Relaxed structures from a DFT study of randomly placed Ti atoms on Si sites in TiSi2 (Cmcm); 12.1 per 100 lattice sites, or 18% of the Si sites

They can include metastable forms, forms that only their symmetry keeps from distorting, and reference structures, such as a clean host or a free molecule. Many lattices were held, and may come from another functional. Learned potentials proposed many of the starting structures, and made any amorphous part.

A periodic cell (108 Si and 90 Ti atoms), relaxed in PBEsol with the lattice free:
198
Lattice="1.8427 -6.4613 -10.89 14.7502 0.0212 3.6174 -0.0245 -12.912 7.2488" pbc="T T T"
Ti 1.88 -7.728 -10.072
Si 1.951 -9.689 -8.157
Si 3.613 -7.073 -8.214
Si 5.483 -9.694 -8.141
Si 7.339 -7.316 -8.092
Si 11.165 -7.216 -8.096
Ti 1.689 -5.249 -8.042
Si 1.994 -12.389 -6.405
Si 5.493 -12.181 -6.389
Si 11.07 -9.824 -6.378
Si 3.727 -9.716 -6.36
Ti 9.22 -7.725 -6.376
Si 7.363 -9.687 -6.324
Ti 12.876 -7.808 -6.312
Ti 5.478 -7.742 -6.335
Si 7.385 -5.728 -6.274
Si 3.709 -5.632 -6.348
Ti 2.007 -7.749 -6.234
Si 14.696 -5.974 -6.24
Ti 11.041 -5.223 -6.233
Si 5.65 -13.858 -4.565
Ti 3.766 -11.68 -4.56
Ti 7.246 -11.68 -4.557
Si 2.009 -9.717 -4.584
Si 5.524 -9.68 -4.573
Si 10.97 -7.272 -4.575
Ti 1.94 -5.156 -4.573
Ti 5.524 -5.104 -4.552
Si 3.816 -16.233 -4.538
Ti 9.166 -14.264 -4.524
Si 2.002 -13.816 -4.491
Ti 10.984 -11.777 -4.481
Ti 14.98 -11.667 -4.477
Ti 9.271 -9.738 -4.497
Ti 14.808 -7.913 -4.46
Si 7.388 -7.369 -4.51
Si 3.747 -7.16 -4.51
Si 3.638 -3.147 -4.547
Si 12.908 -9.826 -4.447
Ti 13.061 -5.346 -4.407
Ti 9.01 -5.206 -4.416
Si 2.015 -12.15 -2.752
Si 5.517 -12.207 -2.762
Si 9.092 -12.194 -2.829
Si 3.75 -9.679 -2.779
Si 7.314 -9.69 -2.776
Ti 1.966 -7.717 -2.798
Ti 5.502 -7.696 -2.767
Si 11.051 -5.735 -2.781
Ti 3.653 -18.022 -2.71
Ti 3.744 -14.357 -2.717
Ti 9.176 -7.699 -2.668
Si 14.769 -5.917 -2.684
Si 7.281 -5.516 -2.692
Si 3.673 -5.429 -2.73
Si 1.863 -3.143 -2.723
Si 5.446 -3.096 -2.686
Si 8.967 -3.147 -2.7
Si 1.748 -16.262 -2.631
Si 5.598 -16.229 -2.598
Si 9.173 -16.114 -2.606
Ti 14.893 -14.255 -2.579
Ti 12.947 -11.799 -2.573
Si 11.091 -9.834 -2.597
Si 14.747 -9.765 -2.557
Ti 12.812 -7.83 -2.615
Ti 7.285 -14.202 -2.543
Ti 10.898 -14.158 -2.527
Si 1.902 -13.744 -0.987
Ti 3.764 -11.617 -0.998
Ti 7.273 -11.62 -0.952
Si 1.926 -9.671 -1.009
Si 9.093 -9.685 -0.972
Si 5.522 -9.638 -1.005
Si 7.278 -7.205 -0.962
Si 3.705 -7.146 -1.015
Ti 9.202 -5.203 -0.956
Ti 12.907 -5.194 -0.98
Ti 1.75 -5.135 -0.972
Si 10.844 -3.261 -0.997
Ti 9.112 -18.135 -0.934
Ti 12.89 -18.012 -0.871
Si 5.485 -13.76 -0.92
Si 9.092 -13.636 -0.855
Ti 15.084 -11.698 -0.889
Si 14.752 -7.504 -0.901
Si 11.049 -7.313 -0.881
Ti 5.465 -5.146 -0.944
Si 14.989 -3.265 -0.91
Ti 5.622 -18.12 -0.768
Si 3.659 -16.248 -0.826
Si 7.38 -16.171 -0.817
Si 10.941 -16.171 -0.838
Si 14.797 -16.192 -0.816
Ti 12.893 -14.446 -0.837
Ti 10.775 -11.694 -0.825
Ti 7.21 -3.166 -0.795
Ti 3.663 -3.142 -0.82
Ti 12.914 -9.956 -0.49
Si 12.942 -12.373 0.61
Ti 3.59 -14.207 0.743
Si 1.932 -12.075 0.725
Si 3.7 -9.642 0.748
Ti 1.964 -7.701 0.665
Si 14.824 -5.643 0.719
Si 12.947 -3.103 0.73
Si 7.256 -9.634 0.803
Si 15.009 -9.614 0.816
Ti 5.446 -7.636 0.788
Ti 9.102 -7.62 0.785
Si 3.618 -5.522 0.849
Si 7.284 -5.514 0.832
Si 1.863 -16.164 0.885
Si 5.501 -16.118 0.87
Ti 7.409 -14.17 0.857
Ti 14.957 -14.203 0.896
Si 5.511 -12.258 0.864
Si 10.885 -9.536 0.854
Ti 12.905 -7.595 0.886
Si 11.036 -5.504 0.9
Si 1.79 -3.211 0.917
Si 9.164 -3.149 0.859
Ti 10.836 -14.173 0.954
Si 9.038 -12.007 1
Si 5.446 -3.132 1.044
Si 9.181 -16.203 1.069
Ti 3.61 -1.183 1.056
Ti 7.349 -1.215 1.062
Si 12.794 -16.131 1.17
Si 12.959 -9.682 2.365
Ti 3.744 -11.641 2.462
Ti 11.112 -11.635 2.502
Ti 14.858 -11.604 2.481
Si 5.494 -9.568 2.465
Ti 13.105 -5.141 2.504
Ti 11.057 -3.154 2.539
Si 12.788 -0.741 2.547
Ti 5.44 -14.169 2.648
Ti 9.099 -9.748 2.575
Si 3.594 -7.316 2.65
Si 7.323 -7.273 2.583
Si 14.842 -7.182 2.569
Ti 9.036 -5.187 2.608
Si 14.742 -3.105 2.617
Si 7.289 -16.069 2.732
Si 9.142 -13.769 2.737
Si 1.925 -13.476 2.741
Ti 7.11 -11.637 2.715
Si 2.048 -9.636 2.668
Si 10.97 -7.146 2.668
Ti 1.84 -5.197 2.711
Ti 5.465 -5.163 2.724
Ti 12.897 -13.977 2.774
Si 7.329 -3.245 2.768
Si 14.602 -16.079 2.932
Ti 11.125 -16.278 3.266
Ti 12.922 -7.706 4.19
Ti 12.898 -11.327 4.349
Si 14.84 -9.59 4.341
Ti 9.144 -7.656 4.331
Ti 5.479 -7.644 4.32
Si 9.075 -11.92 4.381
Si 7.257 -9.578 4.415
Si 10.944 -9.582 4.386
Si 12.922 -3.25 4.429
Ti 7.32 -14.056 4.547
Si 5.37 -12.294 4.492
Ti 4.079 -9.895 4.494
Si 14.767 -5.786 4.53
Ti 11.132 -5.206 4.523
Ti 3.549 -14.113 4.572
Ti 10.782 -13.953 4.619
Ti 15.026 -14.049 4.552
Ti 1.882 -11.578 4.59
Si 7.317 -5.753 4.602
Ti 1.97 -7.878 4.653
Ti 12.932 -15.525 5.245
Si 12.9 -13.166 6.103
Ti 14.969 -11.503 6.105
Ti 12.883 -9.584 6.197
Ti 10.722 -11.575 6.284
Si 9.187 -9.538 6.299
Ti 14.822 -7.771 6.251
Si 5.462 -13.913 6.42
Si 8.985 -13.723 6.383
Si 1.85 -13.504 6.37
Ti 7.3 -11.495 6.359
Ti 11.078 -7.587 6.402
Ti 3.886 -11.686 6.493
Si 5.467 -9.591 6.542
Ti 11.089 -14.065 7.866
Ti 14.734 -14.056 7.996
Ti 12.927 -11.542 8.065
Si 11.04 -9.656 8.092
Si 14.78 -9.724 8.079
Si 5.552 -12.182 8.212
Si 9.139 -12.123 8.188
Ti 14.554 -11.706 10.105

A periodic cell (108 Si and 90 Ti atoms), relaxed in PBEsol with the lattice free:
198
Lattice="-9.2422 6.4774 7.2485 3.6847 12.9169 -3.6003 -11.0948 -0.0081 -10.8704" pbc="T T T"
Ti -7.269 11.645 -13.516
Si -9.264 11.793 -11.758
Ti -7.494 9.669 -11.655
Si -5.519 11.769 -11.727
Ti -9.207 7.635 -11.523
Si -5.592 13.486 -10.054
Si -11.19 7.223 -10.01
Si -5.523 9.575 -9.95
Si -9.306 13.607 -10.008
Si -7.269 7.36 -9.907
Ti -3.618 11.57 -9.944
Ti -11.079 11.666 -9.934
Si -12.914 13.526 -9.932
Si -11.131 16.121 -9.947
Ti -9.201 5.358 -9.753
Ti -7.342 11.62 -9.837
Si -9.195 9.722 -9.681
Si -10.727 3.319 -9.62
Ti -14.665 14.129 -8.256
Ti -7.453 14.2 -8.251
Ti -11.329 1.24 -8.213
Si -13.079 3.25 -8.215
Si -11.254 9.686 -8.194
Ti -13.089 11.571 -8.165
Ti -11.091 14.145 -8.171
Si -7.34 5.559 -8.086
Si -11.166 5.697 -8.057
Ti -9.191 7.626 -8.122
Ti -13.084 7.817 -8.132
Si -7.172 9.577 -8.095
Si -3.635 9.635 -8.096
Si -9.235 12.098 -8.088
Si -5.461 12.14 -8.121
Si -1.88 12.166 -8.114
Si -12.901 16.122 -8.117
Ti -5.48 7.638 -8.009
Ti -9.268 2.841 -7.46
Ti -9.238 9.833 -6.658
Si -12.956 13.546 -6.462
Si -11.372 3.364 -6.38
Ti -13.119 5.215 -6.36
Ti -5.458 5.211 -6.369
Si -11.125 7.506 -6.425
Ti -7.186 11.637 -6.356
Ti -11.17 11.67 -6.352
Ti -0.156 11.693 -6.395
Si -9.234 13.803 -6.419
Si -5.518 13.88 -6.398
Si -7.178 3.402 -6.333
Ti -9.281 5.29 -6.283
Si -3.566 6.959 -6.285
Si -14.848 7.325 -6.311
Si -7.376 7.309 -6.286
Si -5.405 9.639 -6.294
Si -1.865 9.66 -6.332
Si -16.673 9.758 -6.327
Si -13.055 9.764 -6.283
Ti -3.698 11.626 -6.345
Si -1.957 13.892 -6.346
Ti -16.724 14.115 -6.335
Si -14.771 16.028 -6.323
Si -11.079 16.173 -6.341
Ti -12.922 18.076 -6.307
Ti -16.492 5.222 -6.188
Ti -14.899 11.698 -6.185
Si -7.404 9.652 -4.767
Ti -7.414 1.323 -4.661
Ti -9.355 7.714 -4.666
Ti -12.926 7.779 -4.663
Si -11.096 9.695 -4.687
Si -9.195 11.987 -4.7
Ti -10.983 14.156 -4.677
Ti -7.534 14.19 -4.664
Si -13.012 3.258 -4.57
Si -9.324 3.253 -4.649
Si -11.211 5.759 -4.643
Ti -5.325 7.616 -4.616
Ti -1.881 7.669 -4.595
Ti -16.796 7.761 -4.599
Si -1.931 12.165 -4.569
Si -12.883 16.08 -4.606
Si -5.669 16.125 -4.649
Si -9.238 16.19 -4.56
Si -5.565 3.295 -4.453
Si -18.466 5.513 -4.519
Si -14.911 9.726 -4.517
Si -3.636 9.654 -4.514
Si -0.134 9.67 -4.549
Ti 1.746 11.524 -4.537
Si -5.522 12.384 -4.483
Ti -14.719 14.145 -4.505
Ti -3.671 14.229 -4.547
Ti -3.715 1.335 -4.372
Ti -3.595 4.938 -4.446
Si -7.368 5.745 -4.412
Si -14.801 5.88 -4.403
Si -18.39 9.871 -4.431
Si -16.69 12.139 -4.43
Si -12.924 12.291 -4.448
Ti -7.332 7.888 -2.919
Si -9.256 9.655 -2.866
Ti -7.37 11.599 -2.858
Ti -11.061 11.654 -2.882
Si -11.151 3.242 -2.829
Ti -7.484 3.383 -2.798
Ti -12.924 5.22 -2.751
Ti -9.456 5.26 -2.802
Si -3.611 7.023 -2.781
Si -12.857 9.662 -2.813
Si -5.461 9.674 -2.809
Si 1.759 13.345 -2.777
Si -9.258 13.58 -2.791
Si -11.009 16.113 -2.766
Ti -5.494 5.231 -2.679
Si -11.15 7.369 -2.742
Ti -14.862 7.863 -2.745
Si 1.832 9.595 -2.709
Ti -3.721 11.638 -2.748
Ti -0.186 11.553 -2.692
Ti -14.721 11.692 -2.704
Si -1.909 13.663 -2.673
Ti -12.835 14.243 -2.695
Ti -5.637 14.336 -2.71
Si -7.491 16.169 -2.687
Ti -9.285 18.111 -2.715
Ti -1.758 5.162 -2.592
Ti -0.018 7.719 -2.64
Si -1.917 9.596 -2.6
Si -3.363 3.169 -2.383
Si -18.299 7.386 -2.444
Ti -16.799 9.781 -2.432
Si -7.419 5.814 -1.154
Si -5.625 3.233 -0.964
Si -14.751 5.836 -0.989
Ti -9.164 7.7 -1.043
Ti -5.534 7.701 -0.979
Ti -11.014 9.718 -1.017
Si -7.417 9.702 -1.032
Si -9.284 11.943 -1.001
Si -12.778 12.159 -1.038
Si -5.624 12.272 -1.028
Si -11.14 5.831 -0.871
Ti -12.979 7.756 -0.937
Si -14.655 9.734 -0.896
Si -3.841 9.703 -0.895
Si -1.859 11.971 -0.89
Ti -10.975 14.183 -0.853
Ti -7.653 14.179 -0.885
Ti -0.058 14.2 -0.933
Si -9.328 16.205 -0.912
Ti -3.859 1.209 -0.85
Si -3.653 5.607 -0.838
Ti -2.038 7.711 -0.766
Ti -3.543 14.2 -0.841
Ti -0.014 5.149 -0.743
Ti -16.473 7.699 -0.661
Ti 0.141 9.635 -0.687
Ti -5.585 16.108 -0.736
Ti -1.686 2.83 -0.158
Ti -9.305 5.207 0.785
Ti -5.52 5.217 0.776
Si -1.964 9.751 0.833
Ti -3.86 11.716 0.765
Si -5.571 13.883 0.829
Si -7.564 16.274 0.831
Si -7.411 3.26 0.912
Si -3.894 3.276 0.851
Si -7.353 7.115 0.947
Si -3.872 7.439 0.937
Ti -11.062 7.827 0.92
Si -9.123 9.567 0.865
Si -12.885 9.686 0.861
Ti -5.799 9.676 0.921
Ti -10.979 11.531 0.896
Ti -7.453 11.705 0.88
Si -9.311 13.594 0.878
Ti -5.61 18.153 0.934
Si -14.655 7.308 0.993
Si -3.606 16.275 0.981
Ti -2.01 5.326 1.092
Ti -7.518 14.223 2.527
Ti -5.556 16.097 2.649
Si -5.491 3.308 2.718
Ti -7.334 5.226 2.718
Si -11.083 5.823 2.652
Si -3.838 5.767 2.721
Si -3.894 9.808 2.674
Si -5.527 12.241 2.685
Ti -9.202 7.655 2.774
Ti -5.595 7.749 2.819
Si -7.509 9.717 2.814
Si -10.927 9.617 2.882
Si -9.25 12.191 2.857
Si -7.44 7.158 4.517
Ti -7.322 11.76 4.482
Si -11.034 7.312 4.812
Ti -9.197 9.51 4.757
Ti -9.031 7.518 6.587

A periodic cell (108 Si and 90 Ti atoms), relaxed in PBEsol with the lattice free:
198
Lattice="11.0735 0.0134 7.2501 -3.6786 -12.8988 3.5817 9.2146 -6.4854 -10.8678" pbc="T T T"
Ti 9.078 -7.665 -10.123
Ti 11.086 -7.683 -8.191
Ti 7.555 -11.889 -8.079
Si 9.255 -9.521 -8.058
Si 7.39 -7.725 -8.084
Ti 9.129 -5.503 -8.099
Si 5.436 -16.037 -6.627
Si 11.271 -5.604 -6.566
Ti 7.268 -14.041 -6.351
Si 11.152 -9.723 -6.382
Ti 12.954 -7.824 -6.356
Si 9.263 -12.118 -6.265
Ti 7.439 -9.751 -6.284
Ti 5.429 -7.601 -6.308
Si 5.561 -11.871 -6.248
Ti 9.289 -7.638 -6.19
Si 7.315 -5.541 -6.22
Si 9.284 -15.786 -5.994
Ti 9.451 -18.166 -4.813
Ti 7.147 -16.343 -4.821
Si 11.246 -16.171 -4.588
Si 13.003 -13.489 -4.574
Ti 5.284 -5.2 -4.623
Ti 9.505 -5.194 -4.637
Ti 3.822 -16.284 -4.484
Si 5.533 -14.067 -4.534
Si 9.191 -13.836 -4.517
Ti 11.077 -11.663 -4.451
Ti 5.47 -9.801 -4.528
Si 9.348 -9.685 -4.548
Ti 14.793 -7.827 -4.527
Si 7.301 -7.358 -4.494
Si 11.201 -7.18 -4.544
Ti 12.924 -5.184 -4.464
Ti 7.568 -11.73 -4.448
Ti 14.872 -11.6 -4.363
Si 12.934 -9.706 -4.413
Ti 9.118 -16.177 -2.991
Ti 11.089 -14.205 -2.866
Si 5.495 -12.156 -2.922
Si 7.465 -9.601 -2.85
Ti 7.453 -5.114 -2.896
Si 5.513 -3.244 -2.865
Si 5.732 -16.096 -2.78
Si 12.908 -16.145 -2.752
Ti 3.645 -14.088 -2.81
Si 3.561 -9.641 -2.814
Ti 9.334 -7.691 -2.767
Si 11.05 -18.693 -2.711
Ti 14.742 -14.148 -2.704
Ti 7.405 -14.05 -2.703
Si 9.332 -12.1 -2.714
Si 11.082 -9.695 -2.71
Ti 5.452 -7.656 -2.709
Si 14.697 -5.878 -2.745
Si 11.103 -5.637 -2.699
Si 3.63 -5.547 -2.741
Si 12.88 -12.307 -2.557
Si 16.695 -11.808 -2.573
Ti 18.546 -9.813 -2.613
Si 14.768 -9.655 -2.559
Ti 12.817 -7.751 -2.595
Ti 16.612 -7.718 -2.627
Si 18.311 -5.599 -2.595
Ti 3.737 -16.164 -1.21
Si 5.538 -9.723 -1.174
Ti 3.54 -11.651 -1.121
Ti 7.515 -11.63 -1.091
Si 7.435 -7.058 -1.127
Ti 1.692 -5.326 -1.081
Si 10.904 -16.107 -0.997
Si 1.853 -13.873 -0.979
Si 9.294 -13.759 -0.953
Si 5.53 -13.624 -0.954
Si 9.203 -9.65 -0.981
Si 3.609 -7.179 -0.953
Ti 12.839 -18.084 -0.908
Si 14.617 -16.135 -0.889
Si 7.511 -16.037 -0.913
Si 16.571 -13.699 -0.924
Ti 11.022 -11.649 -0.897
Si 12.844 -9.71 -0.855
Si 1.924 -9.625 -0.936
Si 14.712 -7.396 -0.864
Si 11.057 -7.233 -0.905
Ti 5.6 -5.164 -0.946
Ti 12.855 -5.152 -0.887
Ti 16.417 -5.208 -0.894
Ti 9.339 -5.138 -0.88
Ti 3.649 -3.344 -0.874
Si 7.533 -3.201 -0.939
Si 11.067 -3.155 -0.917
Si 1.882 -1.191 -0.877
Ti 12.785 -14.303 -0.843
Ti 14.619 -11.705 -0.849
Ti 16.588 -9.754 -0.724
Si 5.641 -16.126 0.74
Ti 3.842 -14.188 0.747
Ti -0.141 -14.116 0.715
Ti 5.506 -11.55 0.704
Ti 5.522 -7.664 0.654
Ti 9.195 -7.71 0.75
Si 12.803 -12.301 0.834
Si 7.356 -9.705 0.758
Si 0.028 -5.816 0.805
Si 7.465 -5.713 0.845
Ti 1.618 -3.436 0.845
Si 9.219 -16.122 0.917
Ti 7.421 -14.121 0.858
Si 1.951 -12.261 0.857
Si 9.181 -11.971 0.905
Si 3.564 -9.807 0.901
Si 10.991 -9.672 0.88
Si 14.63 -9.652 0.941
Ti 12.815 -7.721 0.895
Si 11.042 -5.669 0.924
Si 14.616 -5.688 0.889
Si 3.608 -5.401 0.886
Si 9.303 -3.19 0.864
Si 12.829 -3.181 0.904
Si 5.686 -3.137 0.869
Ti 3.798 -1.216 0.863
Ti 10.881 -14.143 1.036
Ti 14.785 -14.11 0.956
Ti 2.051 -7.719 1.011
Si 12.866 -16.098 1.056
Si 0.083 -9.648 1.075
Ti 5.778 -5.157 2.546
Ti 3.712 -3.316 2.498
Ti 1.958 -14.289 2.556
Si 5.594 -13.46 2.587
Ti 0.124 -11.944 2.566
Si 7.351 -7.417 2.631
Si 10.945 -7.391 2.647
Si 10.964 -16.117 2.722
Si 12.839 -13.799 2.705
Si 9.148 -13.589 2.735
Ti 3.744 -11.695 2.714
Ti 14.514 -11.658 2.679
Ti 7.363 -11.585 2.71
Ti 11.097 -11.594 2.702
Ti 9.065 -9.622 2.667
Si 12.81 -9.637 2.673
Ti 5.494 -9.443 2.654
Si 14.706 -7.331 2.688
Ti 9.232 -5.147 2.677
Ti 12.815 -5.139 2.685
Si 7.49 -3.196 2.661
Si 11.057 -3.16 2.711
Si 14.637 -3.184 2.686
Si 5.568 -0.889 2.698
Si 0.097 -7.61 2.81
Si 3.894 -7.063 2.769
Ti 1.721 -5.363 2.788
Ti -1.526 -9.949 3.079
Ti 1.825 -9.839 3.122
Si 1.993 -12.311 4.327
Si 12.804 -16.066 4.43
Si -1.832 -12.224 4.441
Si 10.964 -9.622 4.443
Ti 12.931 -7.666 4.386
Si 5.666 -3.221 4.419
Ti 7.484 -1.245 4.385
Ti 3.912 -14.115 4.517
Ti 7.363 -14.085 4.489
Ti 10.935 -14.127 4.492
Si 12.799 -12.15 4.502
Si 5.582 -11.872 4.518
Si 9.216 -11.836 4.499
Ti 9.134 -7.679 4.492
Si 10.995 -5.848 4.488
Si 7.362 -5.694 4.489
Ti 3.84 -5.06 4.535
Si 9.22 -3.208 4.474
Si 12.844 -3.209 4.529
Ti 11.028 -1.222 4.504
Si 3.909 -9.577 4.648
Si 7.337 -9.615 4.6
Ti 2.06 -7.551 4.625
Ti 5.608 -7.614 4.691
Ti 9.182 -5.229 6.213
Si 10.968 -3.256 6.211
Si 5.611 -13.56 6.301
Si 9.163 -13.507 6.298
Ti 3.721 -11.611 6.335
Ti 11.11 -11.54 6.331
Ti 11.133 -7.838 6.341
Si 9.104 -0.819 6.314
Ti 7.414 -11.545 6.382
Si 7.51 -3.15 6.382
Si 5.647 -9.629 6.504
Si 9.169 -9.572 6.478
Si 7.432 -7.244 6.472
Si 5.53 -11.967 8.141
Si 9.185 -11.862 8.238
Ti 9.24 -7.633 8.264
Ti 7.503 -9.587 8.517
Ti 7.214 -11.739 9.998
